Relaxed crystal structures

MgZnBe2Se4 (I-4), relaxed in r2SCAN+rVV10:
{"group": "I-4", "cell": {"a": 5.517, "c": 10.694}, "sites": [["Zn", "2a", 0, 0, 0], ["Mg", "2c", 0, 0.5, 0.25], ["Be", "2b", 0, 0, 0.5], ["Be", "2d", 0, 0.5, 0.75], ["Se", "8g", 0.2888, 0.2431, 0.1222]]}

ZnBe2S3 (Imm2), relaxed in r2SCAN+rVV10:
{"group": "Imm2", "cell": {"a": 10.644, "b": 3.539, "c": 5.052}, "sites": [["Zn", "2a", 0, 0, 0], ["Be", "4c", 0.3304, 0, 0.0022], ["S", "2b", 0, 0.5, 0.2898], ["S", "4c", 0.178, 0, 0.7364]]}

Zn3Be6SeS8 (Imm2), relaxed in r2SCAN+rVV10:
{"group": "Imm2", "cell": {"a": 10.728, "b": 10.674, "c": 5.079}, "sites": [["Zn", "2a", 0, 0, 0], ["Zn", "4d", 0, 0.328, -0.012], ["Be", "4c", 0.3235, 0, 0.0071], ["Be", "8e", 0.3306, 0.3329, 0.0006], ["Se", "2b", 0, 0.5, 0.2864], ["S", "4d", 0, 0.166, 0.2886], ["S", "4c", 0.1759, 0, 0.7349], ["S", "8e", 0.1799, 0.3325, 0.7349]]}

Zn2Be4SeS5 (Cm), relaxed in r2SCAN+rVV10:
{"group": "Cm", "cell": {"a": 11.866, "b": 3.576, "c": 10.203, "beta": 115.28}, "sites": [["Zn", "2a", 0, 0, 0], ["Zn", "2a", 0.9915, 0, 0.502], ["Be", "2a", 0.3302, 0, 0.1646], ["Be", "2a", 0.3343, 0, 0.6759], ["Be", "2a", 0.6668, 0, 0.3259], ["Be", "2a", 0.6694, 0, 0.8376], ["S", "2a", 0.4993, 0, 0.6487], ["S", "2a", 0.4979, 0, 0.1403], ["Se", "2a", 0.1757, 0, 0.4574], ["S", "2a", 0.1773, 0, 0.9575], ["S", "2a", 0.8223, 0, 0.7834], ["S", "2a", 0.8212, 0, 0.276]]}

Zn2Be4SeS5 (P1), relaxed in r2SCAN+rVV10:
{"group": "P1", "cell": {"a": 6.224, "b": 6.221, "c": 6.197, "alpha": 99.34, "beta": 99.35, "gamma": 120.31}, "sites": [["Zn", "1a", 0.9167, 0.0833, 0], ["Zn", "1a", 0.1019, 0.9238, 0.5025], ["Be", "1a", 0.6093, 0.4229, -0.0016], ["Be", "1a", 0.2652, 0.7624, -0.0024], ["Be", "1a", 0.4364, 0.5968, 0.5148], ["Be", "1a", 0.7594, 0.262, 0.5013], ["Se", "1a", 0.3301, 0.4863, 0.1357], ["S", "1a", 0.9712, 0.7731, 0.1092], ["S", "1a", 0.6175, 0.1366, 0.1343], ["S", "1a", 0.4962, 0.3234, 0.6364], ["S", "1a", 0.7802, 0.9658, 0.6088], ["S", "1a", 0.1423, 0.6137, 0.6344]]}

Zn2Be4SeS5 (Cm), relaxed in r2SCAN+rVV10:
{"group": "Cm", "cell": {"a": 6.191, "b": 10.767, "c": 5.867, "beta": 89.86}, "sites": [["Zn", "2a", 0.167, 0, 0.49], ["Zn", "2a", 0.8086, 0, 0.0089], ["Be", "4b", 0.3385, 0.177, 0.0088], ["Be", "4b", 0.6577, 0.17, 0.5069], ["Se", "2a", 0.1858, 0, 0.9013], ["S", "2a", 0.7989, 0, 0.4034], ["S", "4b", 0.3416, 0.1814, 0.3707], ["S", "4b", 0.651, 0.1795, 0.87]]}
